Relaxed structures from a DFT study of the perfect screw dislocation in Ge (Fd-3m)

They can include metastable forms and reference structures, such as a clean host or a free molecule. Learned potentials proposed many of the starting structures, and made any amorphous part.

A clean dipole's atoms and cell (Ge576), relaxed in r2SCAN:
576
Lattice="21.1951 -19.6752 2.0768 20.7247 19.6752 -2.0157 0 0 16.0607" pbc="T T T"
Ge 12.418 9.403 -0.911
Ge 28.699 10.279 -0.762
Ge 17.081 6.116 -0.569
Ge 26.379 6.997 -0.605
Ge 26.378 9.457 -0.591
Ge 14.736 10.21 -0.647
Ge 14.735 12.668 -0.585
Ge 24.058 6.171 -0.497
Ge 19.4 6.949 -0.495
Ge 19.396 9.408 -0.505
Ge 21.714 10.246 -0.485
Ge 21.703 12.704 -0.397
Ge 17.051 13.489 -0.422
Ge 24.018 13.544 -0.43
Ge 17.011 15.944 -0.222
Ge 23.967 16.001 -0.237
Ge 19.316 16.792 -0.157
Ge 2.009 -0.406 0.155
Ge 4.313 0.442 0.221
Ge 26.501 -2.816 0.34
Ge 39.277 0.385 0.296
Ge 12.544 -2.873 0.415
Ge 36.975 -0.473 0.352
Ge 9.018 -0.41 0.392
Ge 4.274 2.897 0.42
Ge 6.59 3.718 0.583
Ge 6.588 6.177 0.646
Ge 34.545 3.642 0.708
Ge 31.266 -3.674 0.769
Ge 32.215 0.38 0.763
Ge 34.545 6.108 0.821
Ge 31.269 -6.14 0.941
Ge 32.21 2.847 0.918
Ge 8.907 6.984 0.91
Ge 11.241 10.232 1.039
Ge 11.251 2.851 1.134
Ge 29.868 6.983 1.126
Ge 10.31 -6.136 1.157
Ge 13.587 6.109 1.231
Ge 29.871 9.445 1.196
Ge 10.305 -3.669 1.312
Ge 11.254 0.385 1.306
Ge 7.975 -6.93 1.367
Ge 13.586 3.643 1.355
Ge 27.548 6.178 1.382
Ge 15.908 6.931 1.408
Ge 15.907 9.392 1.384
Ge 25.205 10.272 1.444
Ge 27.551 3.72 1.454
Ge 20.572 6.143 1.526
Ge 22.889 6.981 1.512
Ge 22.885 9.44 1.511
Ge 18.227 10.217 1.498
Ge 25.198 12.734 1.539
Ge 18.268 2.844 1.588
Ge 25.234 2.898 1.612
Ge 20.583 3.685 1.626
Ge 18.219 12.675 1.58
Ge 20.531 13.516 1.631
Ge 33.502 -2.879 1.683
Ge 5.545 -2.816 1.723
Ge 16.018 -0.473 1.735
Ge 29.976 -0.415 1.66
Ge 18.32 0.387 1.796
Ge 25.275 0.444 1.824
Ge 20.487 15.972 1.818
Ge 22.791 16.821 1.819
Ge 22.97 -0.406 1.886
Ge 20.72 -3.705 2.232
Ge 16.07 -2.906 2.233
Ge 23.024 -2.854 2.236
Ge 5.488 -0.382 2.205
Ge 0.838 0.414 2.195
Ge 40.453 -0.435 2.256
Ge 20.765 -6.161 2.433
Ge 13.754 -3.727 2.427
Ge 27.696 -3.639 2.433
Ge 35.781 0.349 2.441
Ge 7.804 0.438 2.401
Ge 18.502 -16.833 2.505
Ge 20.817 -15.993 2.472
Ge 18.453 -7.003 2.479
Ge 25.432 -6.944 2.536
Ge 20.806 -13.535 2.56
Ge 23.123 -12.697 2.58
Ge 23.119 -10.238 2.57
Ge 18.461 -9.46 2.572
Ge 25.439 -9.405 2.644
Ge 13.794 -6.186 2.643
Ge 30.008 -2.789 2.591
Ge 33.469 -0.5 2.592
Ge 7.766 2.897 2.608
Ge 16.142 -12.746 2.666
Ge 16.141 -10.286 2.68
Ge 27.751 -6.104 2.664
Ge 35.727 2.814 2.656
Ge 30.106 -10.23 2.905
Ge 33.373 6.941 2.878
Ge 11.477 -9.442 3.011
Ge 32.45 -6.983 3.033
Ge 31.031 3.692 3.006
Ge 10.083 6.155 2.974
Ge 11.489 -6.98 3.084
Ge 10.07 3.694 3.058
Ge 31.043 6.153 3.08
Ge 12.418 9.403 3.104
Ge 12.414 6.941 3.185
Ge 28.699 10.279 3.254
Ge 6.793 -6.103 3.434
Ge 14.769 2.815 3.426
Ge 28.725 2.897 3.447
Ge 17.081 6.116 3.447
Ge 26.379 6.997 3.41
Ge 26.378 9.457 3.424
Ge 14.736 10.21 3.368
Ge 14.735 12.668 3.431
Ge 34.754 -6.186 3.483
Ge 9.051 -2.789 3.498
Ge 12.512 -0.499 3.499
Ge 24.058 6.171 3.518
Ge 19.4 6.949 3.52
Ge 19.396 9.408 3.51
Ge 21.713 10.246 3.53
Ge 6.739 -3.638 3.649
Ge 17.088 3.655 3.554
Ge 24.067 3.714 3.612
Ge 21.703 12.704 3.618
Ge 17.051 13.489 3.593
Ge 24.018 13.544 3.585
Ge 34.715 -3.726 3.689
Ge 14.824 0.351 3.658
Ge 28.766 0.438 3.663
Ge 21.755 2.872 3.658
Ge 17.011 15.945 3.793
Ge 23.967 16.001 3.779
Ge 37.032 -2.907 3.885
Ge 19.496 -0.435 3.855
Ge 26.449 -0.383 3.857
Ge 21.8 0.416 3.858
Ge 19.316 16.792 3.859
Ge 19.549 -2.882 4.204
Ge 2.009 -0.406 4.17
Ge 4.313 0.442 4.236
Ge 17.245 -3.732 4.266
Ge 24.199 -3.676 4.294
Ge 39.277 0.385 4.311
Ge 12.544 -2.873 4.43
Ge 26.501 -2.816 4.355
Ge 36.975 -0.473 4.367
Ge 9.018 -0.41 4.407
Ge 4.274 2.897 4.436
Ge 21.989 -16.805 4.459
Ge 24.301 -15.964 4.51
Ge 21.937 -6.973 4.464
Ge 17.285 -6.187 4.478
Ge 24.251 -6.133 4.503
Ge 17.322 -16.022 4.551
Ge 17.315 -13.561 4.646
Ge 24.293 -13.506 4.593
Ge 19.635 -12.728 4.579
Ge 19.63 -10.27 4.578
Ge 21.947 -9.431 4.564
Ge 14.969 -7.009 4.636
Ge 6.59 3.718 4.598
Ge 26.613 -12.68 4.707
Ge 26.612 -10.22 4.682
Ge 14.971 -9.467 4.709
Ge 28.934 -6.932 4.736
Ge 34.545 3.642 4.723
Ge 6.588 6.177 4.661
Ge 31.266 -3.674 4.785
Ge 32.215 0.38 4.778
Ge 34.545 6.108 4.836
Ge 28.933 -9.397 4.86
Ge 32.21 2.847 4.933
Ge 8.907 6.984 4.925
Ge 12.652 -10.272 4.964
Ge 31.269 -6.14 4.956
Ge 11.251 2.851 5.149
Ge 29.868 6.983 5.141
Ge 11.241 10.232 5.055
Ge 10.31 -6.136 5.172
Ge 13.587 6.109 5.246
Ge 29.871 9.445 5.211
Ge 10.304 -3.669 5.327
Ge 11.254 0.385 5.321
Ge 7.975 -6.93 5.382
Ge 13.586 3.643 5.37
Ge 27.548 6.178 5.397
Ge 15.908 6.931 5.424
Ge 15.907 9.392 5.399
Ge 27.551 3.72 5.469
Ge 20.572 6.143 5.542
Ge 22.889 6.981 5.528
Ge 22.885 9.44 5.526
Ge 18.227 10.217 5.513
Ge 25.205 10.272 5.459
Ge 18.268 2.844 5.603
Ge 25.234 2.898 5.627
Ge 20.583 3.685 5.641
Ge 18.219 12.675 5.595
Ge 25.198 12.734 5.555
Ge 20.531 13.516 5.647
Ge 33.502 -2.879 5.698
Ge 5.545 -2.816 5.738
Ge 29.976 -0.415 5.675
Ge 16.018 -0.473 5.75
Ge 18.32 0.387 5.811
Ge 25.275 0.443 5.839
Ge 20.487 15.972 5.833
Ge 22.791 16.821 5.834
Ge 22.97 -0.406 5.901
Ge 20.72 -3.705 6.248
Ge 16.07 -2.906 6.248
Ge 5.488 -0.382 6.22
Ge 0.838 0.414 6.21
Ge 23.024 -2.854 6.251
Ge 40.453 -0.435 6.271
Ge 20.765 -6.161 6.448
Ge 13.754 -3.727 6.442
Ge 27.696 -3.639 6.448
Ge 7.804 0.438 6.417
Ge 18.502 -16.833 6.52
Ge 20.817 -15.993 6.487
Ge 18.453 -7.003 6.494
Ge 35.781 0.349 6.456
Ge 20.806 -13.535 6.575
Ge 23.123 -12.697 6.595
Ge 23.119 -10.238 6.585
Ge 18.461 -9.46 6.587
Ge 25.432 -6.944 6.552
Ge 30.008 -2.789 6.607
Ge 33.469 -0.5 6.607
Ge 7.766 2.897 6.623
Ge 16.142 -12.746 6.682
Ge 16.141 -10.286 6.695
Ge 25.439 -9.405 6.659
Ge 13.794 -6.186 6.658
Ge 27.751 -6.104 6.679
Ge 35.727 2.814 6.671
Ge 30.106 -10.23 6.921
Ge 33.373 6.941 6.894
Ge 11.477 -9.442 7.026
Ge 32.45 -6.983 7.048
Ge 31.031 3.692 7.021
Ge 10.083 6.155 6.989
Ge 11.489 -6.98 7.099
Ge 10.069 3.695 7.073
Ge 31.043 6.153 7.095
Ge 12.418 9.403 7.119
Ge 12.414 6.941 7.2
Ge 28.699 10.279 7.269
Ge 6.793 -6.103 7.449
Ge 14.769 2.816 7.441
Ge 26.379 6.997 7.425
Ge 26.378 9.458 7.439
Ge 14.736 10.21 7.383
Ge 14.735 12.668 7.446
Ge 34.754 -6.186 7.498
Ge 9.051 -2.789 7.513
Ge 12.512 -0.499 7.514
Ge 28.725 2.897 7.462
Ge 17.081 6.116 7.462
Ge 24.058 6.171 7.533
Ge 19.4 6.949 7.535
Ge 19.396 9.408 7.525
Ge 21.713 10.246 7.545
Ge 17.088 3.655 7.569
Ge 24.067 3.714 7.627
Ge 21.703 12.704 7.633
Ge 17.051 13.489 7.608
Ge 24.018 13.544 7.6
Ge 34.715 -3.726 7.704
Ge 6.739 -3.638 7.664
Ge 14.824 0.351 7.673
Ge 28.766 0.438 7.678
Ge 21.755 2.872 7.673
Ge 17.011 15.945 7.808
Ge 23.967 16.001 7.794
Ge 37.032 -2.907 7.9
Ge 19.496 -0.435 7.87
Ge 26.449 -0.383 7.873
Ge 21.8 0.416 7.873
Ge 19.316 16.792 7.874
Ge 19.549 -2.882 8.22
Ge 2.009 -0.406 8.185
Ge 17.245 -3.732 8.281
Ge 24.199 -3.676 8.309
Ge 4.313 0.442 8.251
Ge 39.277 0.385 8.326
Ge 12.544 -2.873 8.445
Ge 26.501 -2.816 8.371
Ge 36.975 -0.473 8.382
Ge 9.018 -0.41 8.423
Ge 21.989 -16.805 8.474
Ge 24.301 -15.964 8.525
Ge 21.937 -6.974 8.479
Ge 17.285 -6.187 8.493
Ge 24.251 -6.133 8.518
Ge 4.274 2.897 8.451
Ge 17.322 -16.022 8.566
Ge 24.293 -13.506 8.608
Ge 19.635 -12.728 8.594
Ge 19.63 -10.27 8.593
Ge 21.947 -9.432 8.579
Ge 6.59 3.718 8.613
Ge 17.315 -13.561 8.662
Ge 26.613 -12.68 8.722
Ge 26.612 -10.22 8.697
Ge 14.971 -9.467 8.724
Ge 14.969 -7.009 8.651
Ge 34.545 3.642 8.739
Ge 6.588 6.177 8.676
Ge 28.934 -6.932 8.751
Ge 31.266 -3.674 8.8
Ge 32.215 0.38 8.793
Ge 28.933 -9.397 8.875
Ge 32.21 2.847 8.949
Ge 34.545 6.108 8.851
Ge 8.907 6.984 8.94
Ge 12.652 -10.272 8.98
Ge 31.269 -6.14 8.972
Ge 11.241 10.232 9.07
Ge 10.31 -6.136 9.187
Ge 11.251 2.851 9.164
Ge 29.868 6.983 9.156
Ge 29.871 9.445 9.226
Ge 10.304 -3.669 9.342
Ge 11.254 0.385 9.336
Ge 13.587 6.109 9.261
Ge 7.975 -6.93 9.397
Ge 13.586 3.643 9.385
Ge 27.548 6.178 9.412
Ge 15.908 6.931 9.439
Ge 15.907 9.392 9.414
Ge 27.551 3.72 9.484
Ge 22.889 6.981 9.543
Ge 22.885 9.44 9.542
Ge 18.227 10.217 9.528
Ge 25.205 10.272 9.474
Ge 18.268 2.844 9.618
Ge 25.234 2.898 9.642
Ge 20.572 6.143 9.557
Ge 18.219 12.675 9.611
Ge 25.198 12.734 9.57
Ge 33.502 -2.879 9.713
Ge 29.976 -0.415 9.69
Ge 20.583 3.685 9.657
Ge 20.531 13.516 9.662
Ge 5.545 -2.816 9.753
Ge 16.018 -0.473 9.765
Ge 18.32 0.387 9.827
Ge 20.487 15.972 9.848
Ge 22.791 16.821 9.849
Ge 22.97 -0.406 9.916
Ge 25.275 0.444 9.854
Ge 5.488 -0.382 10.236
Ge 0.838 0.414 10.226
Ge 20.72 -3.705 10.263
Ge 16.07 -2.906 10.263
Ge 23.024 -2.854 10.266
Ge 40.453 -0.435 10.286
Ge 7.804 0.438 10.432
Ge 18.502 -16.833 10.536
Ge 20.817 -15.993 10.502
Ge 18.453 -7.003 10.509
Ge 20.765 -6.161 10.463
Ge 13.754 -3.727 10.457
Ge 27.696 -3.639 10.463
Ge 35.781 0.349 10.471
Ge 20.806 -13.535 10.591
Ge 23.123 -12.697 10.61
Ge 23.119 -10.238 10.601
Ge 18.461 -9.46 10.603
Ge 25.432 -6.944 10.567
Ge 30.008 -2.789 10.622
Ge 33.469 -0.5 10.622
Ge 7.766 2.897 10.638
Ge 16.142 -12.746 10.697
Ge 16.141 -10.286 10.711
Ge 25.439 -9.405 10.674
Ge 13.794 -6.186 10.673
Ge 27.751 -6.104 10.695
Ge 35.727 2.814 10.686
Ge 30.106 -10.23 10.936
Ge 33.373 6.941 10.909
Ge 11.477 -9.442 11.041
Ge 31.031 3.692 11.037
Ge 10.083 6.155 11.005
Ge 11.489 -6.98 11.114
Ge 32.45 -6.983 11.063
Ge 10.07 3.695 11.088
Ge 31.043 6.153 11.11
Ge 12.418 9.403 11.134
Ge 12.414 6.941 11.215
Ge 28.699 10.279 11.284
Ge 26.379 6.997 11.44
Ge 14.736 10.21 11.398
Ge 34.754 -6.186 11.513
Ge 6.793 -6.103 11.465
Ge 9.051 -2.789 11.529
Ge 12.512 -0.499 11.529
Ge 14.769 2.816 11.457
Ge 28.725 2.897 11.478
Ge 17.081 6.116 11.477
Ge 24.058 6.171 11.548
Ge 19.396 9.408 11.541
Ge 26.378 9.458 11.454
Ge 14.735 12.668 11.461
Ge 17.088 3.655 11.584
Ge 24.067 3.714 11.642
Ge 19.4 6.949 11.55
Ge 21.713 10.246 11.56
Ge 21.703 12.704 11.648
Ge 17.051 13.489 11.623
Ge 24.018 13.544 11.615
Ge 34.715 -3.726 11.719
Ge 6.738 -3.638 11.68
Ge 14.824 0.351 11.688
Ge 28.766 0.438 11.693
Ge 21.755 2.872 11.688
Ge 17.011 15.944 11.823
Ge 23.967 16.001 11.809
Ge 37.032 -2.907 11.915
Ge 19.496 -0.435 11.885
Ge 26.449 -0.383 11.888
Ge 21.8 0.416 11.888
Ge 19.316 16.792 11.889
Ge 19.549 -2.882 12.235
Ge 2.009 -0.406 12.2
Ge 17.245 -3.732 12.297
Ge 24.199 -3.676 12.324
Ge 4.313 0.442 12.266
Ge 39.277 0.385 12.341
Ge 26.501 -2.816 12.386
Ge 36.975 -0.473 12.398
Ge 9.018 -0.41 12.438
Ge 21.989 -16.805 12.489
Ge 24.301 -15.964 12.54
Ge 21.937 -6.973 12.494
Ge 17.285 -6.187 12.509
Ge 24.251 -6.133 12.533
Ge 12.544 -2.873 12.461
Ge 4.274 2.897 12.466
Ge 17.322 -16.022 12.581
Ge 24.293 -13.506 12.623
Ge 19.635 -12.728 12.609
Ge 19.63 -10.27 12.608
Ge 21.947 -9.431 12.594
Ge 6.59 3.718 12.629
Ge 17.315 -13.561 12.677
Ge 26.613 -12.68 12.737
Ge 26.612 -10.22 12.712
Ge 14.971 -9.467 12.739
Ge 14.969 -7.009 12.666
Ge 6.588 6.177 12.691
Ge 28.934 -6.932 12.766
Ge 31.266 -3.674 12.815
Ge 32.215 0.38 12.808
Ge 34.545 3.642 12.754
Ge 28.933 -9.397 12.89
Ge 34.545 6.108 12.866
Ge 12.652 -10.272 12.995
Ge 31.269 -6.14 12.987
Ge 32.21 2.847 12.964
Ge 8.907 6.984 12.955
Ge 11.241 10.232 13.085
Ge 10.31 -6.136 13.202
Ge 11.251 2.851 13.179
Ge 29.868 6.983 13.171
Ge 29.871 9.445 13.242
Ge 13.587 6.109 13.276
Ge 7.975 -6.93 13.412
Ge 10.304 -3.669 13.358
Ge 11.254 0.385 13.351
Ge 13.586 3.643 13.4
Ge 27.548 6.178 13.427
Ge 15.907 9.392 13.429
Ge 27.551 3.72 13.5
Ge 15.908 6.931 13.454
Ge 18.227 10.217 13.543
Ge 25.205 10.272 13.489
Ge 18.268 2.844 13.633
Ge 20.572 6.143 13.572
Ge 22.889 6.981 13.558
Ge 22.885 9.44 13.557
Ge 18.219 12.675 13.626
Ge 25.198 12.734 13.585
Ge 33.502 -2.879 13.728
Ge 29.976 -0.416 13.705
Ge 25.234 2.898 13.658
Ge 20.583 3.685 13.672
Ge 20.531 13.516 13.677
Ge 5.545 -2.816 13.769
Ge 16.018 -0.473 13.781
Ge 18.32 0.387 13.842
Ge 22.97 -0.406 13.932
Ge 25.275 0.444 13.87
Ge 20.487 15.972 13.864
Ge 22.791 16.821 13.864
Ge 0.838 0.414 14.241
Ge 20.72 -3.705 14.278
Ge 16.07 -2.906 14.279
Ge 23.024 -2.854 14.281
Ge 5.488 -0.382 14.251
Ge 40.453 -0.435 14.301
Ge 7.804 0.438 14.447
Ge 20.817 -15.993 14.518
Ge 18.453 -7.003 14.524
Ge 20.765 -6.161 14.478
Ge 13.754 -3.727 14.473
Ge 27.696 -3.639 14.478
Ge 35.781 0.349 14.486
Ge 18.502 -16.833 14.551
Ge 20.806 -13.535 14.606
Ge 23.123 -12.697 14.626
Ge 23.119 -10.238 14.616
Ge 18.461 -9.46 14.618
Ge 25.432 -6.944 14.582
Ge 30.008 -2.789 14.637
Ge 33.469 -0.5 14.637
Ge 16.142 -12.746 14.712
Ge 16.141 -10.286 14.726
Ge 25.439 -9.405 14.689
Ge 13.794 -6.186 14.688
Ge 27.751 -6.104 14.71
Ge 35.727 2.814 14.701
Ge 7.766 2.897 14.653
Ge 33.373 6.941 14.924
Ge 30.106 -10.23 14.951
Ge 10.083 6.155 15.02
Ge 11.477 -9.442 15.056
Ge 11.489 -6.98 15.129
Ge 32.45 -6.983 15.078
Ge 10.069 3.695 15.103
Ge 31.03 3.692 15.052
Ge 31.043 6.153 15.125
Ge 12.414 6.941 15.231
Ge 34.754 -6.186 15.528
Ge 6.793 -6.103 15.48
Ge 9.051 -2.789 15.544
Ge 12.512 -0.499 15.544
Ge 14.769 2.816 15.472
Ge 28.725 2.897 15.493
Ge 17.088 3.655 15.6
Ge 34.715 -3.726 15.734
Ge 6.739 -3.638 15.695
Ge 14.824 0.351 15.703
Ge 28.766 0.438 15.708
Ge 21.755 2.872 15.703
Ge 24.067 3.714 15.657
Ge 37.032 -2.907 15.93
Ge 19.496 -0.435 15.9
Ge 26.449 -0.383 15.903
Ge 21.8 0.416 15.904
Ge 19.549 -2.882 16.25
Ge 17.245 -3.732 16.312
Ge 24.199 -3.676 16.34
Ge 21.989 -16.805 16.504
Ge 21.937 -6.973 16.51
Ge 17.285 -6.187 16.524
Ge 24.251 -6.133 16.548
Ge 17.322 -16.022 16.596
Ge 24.301 -15.964 16.556
Ge 24.293 -13.506 16.638
Ge 19.635 -12.728 16.624
Ge 19.63 -10.27 16.623
Ge 21.947 -9.431 16.61
Ge 17.315 -13.561 16.692
Ge 26.612 -10.22 16.728
Ge 14.969 -7.009 16.682
Ge 26.613 -12.68 16.752
Ge 14.971 -9.467 16.754
Ge 28.934 -6.932 16.781
Ge 28.933 -9.397 16.905
Ge 12.652 -10.272 17.01
